Relaxed structures from a DFT study of Sc in place of Al at the 180° domain wall on (21-30) in wurtzite AlN

They can include metastable forms and reference structures, such as a clean host or a free molecule. Learned potentials proposed many of the starting structures, and made any amorphous part.

The defect with the wall at one place (Al107N108Sc), relaxed in r2SCAN+rVV10:
216
Lattice="9.6921 0 0 0 8.5401 0 0 3.0522 28.6031" pbc="T T T"
N 2.542 0.248 0.382
N 7.388 0.247 0.382
Al 4.474 0.259 0.389
Al 9.32 0.259 0.389
N 0.119 2.067 0.734
Al 2.051 2.054 0.737
N 4.965 2.068 0.735
Al 6.897 2.054 0.737
N 2.54 5.745 1.44
Al 4.475 5.748 1.448
N 7.386 5.745 1.44
Al 9.32 5.748 1.447
N 0.132 7.569 1.778
Al 2.032 7.564 1.77
N 4.978 7.57 1.779
Al 6.878 7.564 1.77
N 2.553 2.691 2.481
Al 4.455 2.69 2.476
N 7.399 2.691 2.481
Al 9.301 2.69 2.475
N 0.13 4.516 2.829
Al 2.033 4.52 2.825
N 4.976 4.516 2.832
Al 6.879 4.52 2.825
N 2.551 8.18 3.533
Al 4.455 8.182 3.538
N 7.397 8.18 3.533
Al 9.301 8.182 3.536
N 0.128 1.469 3.883
Al 2.033 1.468 3.886
N 4.974 1.47 3.886
Al 6.879 1.468 3.886
N 2.551 5.129 4.586
Al 4.456 5.129 4.59
N 7.396 5.129 4.587
Al 9.301 5.129 4.586
N 0.128 6.957 4.937
Al 2.034 6.958 4.938
N 4.974 6.958 4.94
Al 6.88 6.958 4.939
N 2.551 2.079 5.644
Al 4.456 2.079 5.644
N 7.396 2.079 5.644
Al 9.302 2.078 5.64
N 0.128 3.908 5.984
Al 2.034 3.909 5.99
N 4.973 3.907 5.994
Al 6.878 3.908 5.992
N 2.55 7.569 6.698
Al 4.456 7.569 6.7
N 7.396 7.569 6.699
Al 9.302 7.568 6.696
N 0.127 0.856 7.044
Al 2.033 0.858 7.049
N 4.973 0.858 7.052
Al 6.879 0.858 7.05
N 2.553 4.52 7.747
N 7.393 4.519 7.75
Al 9.299 4.519 7.736
Al 4.457 4.519 7.752
N 0.127 6.343 8.098
Al 2.034 6.346 8.103
N 4.973 6.348 8.107
Al 6.878 6.347 8.105
N 2.548 1.469 8.81
Al 4.454 1.468 8.811
N 7.397 1.468 8.81
Al 9.304 1.466 8.802
N 0.126 3.303 9.127
Al 2.032 3.302 9.15
N 4.974 3.298 9.159
Al 6.877 3.297 9.157
Al 9.3 6.949 9.857
N 2.551 6.955 9.864
Al 4.457 6.957 9.867
N 7.395 6.955 9.866
N 0.126 8.767 10.195
Al 2.032 8.781 10.213
N 4.973 8.787 10.218
Al 6.876 8.786 10.215
N 2.561 3.921 10.906
Al 4.46 3.917 10.917
N 7.387 3.908 10.92
Al 9.297 3.907 10.878
N 0.122 5.739 11.281
Al 2.031 5.742 11.277
N 4.977 5.743 11.28
Al 6.881 5.74 11.279
Al 9.296 9.388 11.941
N 2.562 9.385 11.975
Al 4.461 9.391 11.983
N 7.385 9.399 11.978
N 0.164 2.641 12.169
Al 2.052 2.674 12.277
N 4.944 2.693 12.338
Al 6.858 2.691 12.332
N 2.558 6.363 13.032
Al 4.458 6.358 13.037
N 7.389 6.35 13.046
Al 9.298 6.395 13.043
N 0.12 8.219 13.393
Al 2.028 8.187 13.392
N 4.976 8.183 13.401
Al 6.878 8.181 13.396
N 2.468 3.301 14.104
Al 4.424 3.299 14.109
N 7.332 3.296 14.103
Sc 9.434 3.295 14.11
N 4.947 5.132 14.458
Al 6.858 5.13 14.463
Al 2.052 5.189 14.476
N 0.165 5.301 14.493
N 2.558 8.765 15.166
Al 4.454 8.781 15.172
N 7.391 8.783 15.166
Al 9.296 8.762 15.203
Al 2.076 2.036 15.548
N 4.921 2.075 15.51
Al 6.869 2.065 15.498
N 0.153 1.966 15.641
N 7.374 5.743 16.216
N 2.558 5.756 16.232
Al 4.482 5.767 16.221
Al 9.31 5.786 16.238
N 0.112 7.566 16.608
Al 2.046 7.557 16.577
N 4.968 7.575 16.573
Al 6.893 7.558 16.567
N 6.98 2.678 17.332
Al 0.242 2.681 17.395
N 2.178 2.695 17.366
Al 5.049 2.699 17.35
Al 2.654 4.505 17.704
N 4.584 4.514 17.695
Al 7.48 4.484 17.69
N 9.416 4.499 17.692
Al 0.219 8.195 18.424
N 2.155 8.191 18.406
Al 5.066 8.188 18.41
N 7 8.183 18.399
Al 2.671 10.004 18.75
N 4.566 10.008 18.747
Al 7.503 10.004 18.732
N 9.404 10.01 18.774
Al 0.236 5.131 19.439
N 2.139 5.135 19.444
Al 5.089 5.131 19.44
N 6.99 5.129 19.44
Al 2.66 6.962 19.792
N 4.564 6.957 19.795
Al 7.507 6.959 19.788
N 9.41 6.956 19.801
Al 0.238 10.623 20.519
N 2.144 10.622 20.507
Al 5.086 10.623 20.506
N 6.988 10.621 20.499
N 4.565 3.912 20.849
Al 7.507 3.909 20.85
Al 2.66 3.911 20.852
N 9.412 3.912 20.853
Al 0.237 7.569 21.559
N 2.143 7.57 21.555
Al 5.084 7.569 21.555
N 6.988 7.569 21.552
Al 2.66 9.399 21.908
N 4.566 9.398 21.906
Al 7.504 9.399 21.904
N 9.41 9.397 21.914
Al 0.236 4.521 22.611
N 2.142 4.522 22.61
Al 5.082 4.52 22.608
N 6.988 4.521 22.608
N 4.565 6.349 22.959
Al 7.505 6.349 22.959
N 9.411 6.349 22.962
Al 2.66 6.35 22.96
Al 0.235 10.009 23.67
N 2.142 10.011 23.667
Al 5.082 10.01 23.666
N 6.988 10.01 23.664
Al 2.66 3.3 24.013
N 4.565 3.3 24.014
Al 7.506 3.3 24.012
N 9.411 3.3 24.015
Al 0.236 6.96 24.718
N 2.142 6.959 24.719
Al 5.082 6.96 24.717
N 6.987 6.958 24.718
Al 2.661 8.786 25.067
N 4.565 8.788 25.07
Al 7.506 8.786 25.066
N 9.411 8.787 25.072
Al 0.236 3.908 25.777
N 2.139 3.913 25.771
Al 5.082 3.908 25.777
N 6.985 3.912 25.771
Al 2.661 5.738 26.127
N 4.562 5.737 26.122
Al 7.506 5.738 26.127
N 9.408 5.737 26.123
Al 0.238 9.405 26.834
N 2.138 9.399 26.826
Al 5.084 9.405 26.833
N 6.984 9.399 26.825
Al 2.641 11.22 27.155
N 4.576 11.223 27.163
Al 7.487 11.22 27.154
N 9.421 11.223 27.163
Al 0.219 6.374 27.866
N 2.151 6.361 27.869
Al 5.065 6.374 27.866
N 6.997 6.36 27.869
Al 2.642 8.169 28.214
N 4.574 8.181 28.221
Al 7.487 8.169 28.214
N 9.419 8.181 28.221

The defect with the wall at one place (Al107N108Sc), relaxed in r2SCAN+rVV10:
216
Lattice="9.6921 0 0 0 8.5401 0 0 3.0522 28.6031" pbc="T T T"
N 2.542 0.248 0.382
N 7.388 0.247 0.382
Al 4.473 0.259 0.389
Al 9.319 0.259 0.389
N 0.118 2.067 0.734
Al 2.05 2.055 0.737
N 4.964 2.068 0.735
Al 6.896 2.054 0.738
N 2.54 5.745 1.44
Al 4.474 5.748 1.449
N 7.385 5.745 1.44
Al 9.32 5.748 1.448
N 0.131 7.569 1.778
Al 2.032 7.564 1.77
N 4.977 7.57 1.779
Al 6.877 7.564 1.771
N 2.553 2.692 2.48
Al 4.455 2.69 2.477
N 7.399 2.692 2.481
Al 9.301 2.69 2.475
N 0.13 4.516 2.829
Al 2.033 4.52 2.825
N 4.976 4.516 2.832
Al 6.879 4.52 2.826
N 2.551 8.18 3.533
Al 4.455 8.182 3.538
N 7.397 8.18 3.534
Al 9.301 8.182 3.537
N 0.128 1.469 3.883
Al 2.034 1.468 3.886
N 4.974 1.47 3.886
Al 6.879 1.468 3.887
N 2.552 5.129 4.587
Al 4.456 5.129 4.591
N 7.397 5.129 4.588
Al 9.302 5.129 4.586
N 0.128 6.957 4.938
Al 2.035 6.959 4.938
N 4.974 6.958 4.941
Al 6.88 6.959 4.939
N 2.551 2.079 5.644
Al 4.457 2.079 5.645
N 7.397 2.079 5.644
Al 9.303 2.079 5.641
N 0.129 3.908 5.984
Al 2.035 3.909 5.991
N 4.974 3.908 5.994
Al 6.879 3.909 5.992
N 2.551 7.569 6.699
Al 4.457 7.569 6.7
N 7.397 7.569 6.7
Al 9.303 7.568 6.697
N 0.129 0.857 7.045
Al 2.034 0.858 7.049
N 4.974 0.858 7.052
Al 6.88 0.858 7.051
N 2.555 4.52 7.747
Al 9.3 4.52 7.736
Al 4.459 4.519 7.752
N 7.395 4.52 7.751
N 0.129 6.343 8.099
Al 2.035 6.346 8.104
N 4.974 6.348 8.107
Al 6.879 6.348 8.106
N 2.549 1.469 8.811
Al 4.456 1.469 8.812
N 7.399 1.469 8.81
Al 9.305 1.467 8.802
N 0.128 3.304 9.127
Al 2.034 3.303 9.151
N 4.975 3.298 9.16
Al 6.879 3.298 9.158
Al 9.302 6.95 9.857
N 2.553 6.955 9.864
Al 4.458 6.958 9.867
N 7.396 6.956 9.866
N 0.128 8.767 10.195
Al 2.034 8.781 10.213
N 4.975 8.788 10.217
Al 6.879 8.787 10.215
N 2.563 3.922 10.906
Al 4.462 3.918 10.917
N 7.389 3.909 10.921
Al 9.299 3.909 10.877
N 0.124 5.74 11.282
Al 2.034 5.743 11.277
N 4.979 5.744 11.281
Al 6.883 5.742 11.28
Al 9.298 9.388 11.94
N 2.565 9.385 11.973
Al 4.463 9.391 11.981
N 7.388 9.4 11.978
N 0.167 2.642 12.167
Al 2.056 2.673 12.278
N 4.947 2.692 12.338
Al 6.862 2.691 12.335
N 2.56 6.365 13.033
Al 4.462 6.358 13.04
N 7.391 6.354 13.047
Al 9.302 6.396 13.046
N 0.124 8.221 13.393
Al 2.032 8.191 13.393
N 4.979 8.185 13.401
Al 6.882 8.186 13.398
N 2.467 3.296 14.105
Al 4.429 3.299 14.105
N 7.339 3.295 14.105
Sc 9.442 3.296 14.104
N 4.946 5.132 14.461
Al 6.861 5.13 14.457
Al 2.055 5.187 14.469
N 0.165 5.301 14.496
N 2.561 8.769 15.167
Al 4.459 8.776 15.17
N 7.394 8.787 15.169
Al 9.301 8.757 15.203
N 4.949 2.076 15.52
Al 6.862 2.075 15.527
Al 2.054 2.04 15.574
N 0.17 1.968 15.662
N 2.566 5.742 16.244
Al 4.46 5.746 16.243
N 7.391 5.735 16.225
Al 9.295 5.768 16.257
N 0.112 7.559 16.605
Al 2.047 7.558 16.571
N 4.965 7.565 16.569
Al 6.894 7.559 16.561
N 2.561 2.703 17.294
Al 4.484 2.714 17.281
N 7.377 2.689 17.28
Al 9.315 2.688 17.318
N 0.115 4.511 17.63
Al 2.051 4.507 17.625
N 4.972 4.522 17.63
Al 6.9 4.505 17.622
Al 0.218 8.198 18.418
N 2.152 8.186 18.402
Al 5.064 8.187 18.403
N 6.994 8.172 18.397
Al 2.652 9.989 18.763
N 4.583 9.997 18.755
Al 7.473 9.979 18.764
N 9.403 9.994 18.788
Al 0.216 5.138 19.466
N 2.15 5.136 19.455
Al 5.066 5.138 19.463
N 7.001 5.133 19.455
Al 2.659 6.955 19.788
N 4.56 6.959 19.794
Al 7.507 6.953 19.788
N 9.407 6.959 19.8
Al 0.236 10.62 20.509
N 2.14 10.623 20.503
Al 5.082 10.622 20.5
N 6.98 10.622 20.507
Al 2.658 3.913 20.844
N 4.561 3.908 20.849
Al 7.505 3.91 20.846
N 9.407 3.907 20.854
Al 0.236 7.572 21.559
N 2.14 7.571 21.552
Al 5.082 7.572 21.555
N 6.986 7.571 21.551
Al 2.658 9.398 21.908
N 4.562 9.4 21.907
Al 7.504 9.398 21.909
N 9.409 9.399 21.914
Al 0.235 4.52 22.612
N 2.14 4.52 22.607
Al 5.081 4.519 22.61
N 6.985 4.519 22.607
Al 2.657 6.349 22.957
N 4.563 6.348 22.957
Al 7.502 6.349 22.957
N 9.409 6.348 22.96
Al 0.234 10.01 23.669
N 2.14 10.011 23.666
Al 5.079 10.01 23.666
N 6.985 10.01 23.666
Al 2.658 3.3 24.012
N 4.563 3.3 24.014
Al 7.504 3.3 24.012
N 9.409 3.3 24.016
Al 0.234 6.96 24.718
N 2.14 6.958 24.717
Al 5.081 6.96 24.716
N 6.986 6.958 24.717
Al 2.659 8.786 25.066
N 4.563 8.787 25.07
Al 7.505 8.786 25.067
N 9.409 8.787 25.072
Al 0.235 3.908 25.778
N 2.138 3.913 25.771
Al 5.081 3.908 25.777
N 6.984 3.912 25.771
Al 2.659 5.738 26.126
N 4.561 5.737 26.122
Al 7.505 5.738 26.127
N 9.407 5.737 26.123
Al 0.236 9.404 26.834
N 2.137 9.399 26.825
Al 5.082 9.404 26.833
N 6.982 9.399 26.825
Al 2.64 11.22 27.154
N 4.574 11.223 27.163
Al 7.486 11.22 27.155
N 9.42 11.223 27.163
Al 0.218 6.374 27.866
N 2.15 6.361 27.868
Al 5.064 6.373 27.866
N 6.995 6.36 27.868
Al 2.641 8.169 28.214
N 4.573 8.181 28.221
Al 7.486 8.169 28.214
N 9.418 8.18 28.221
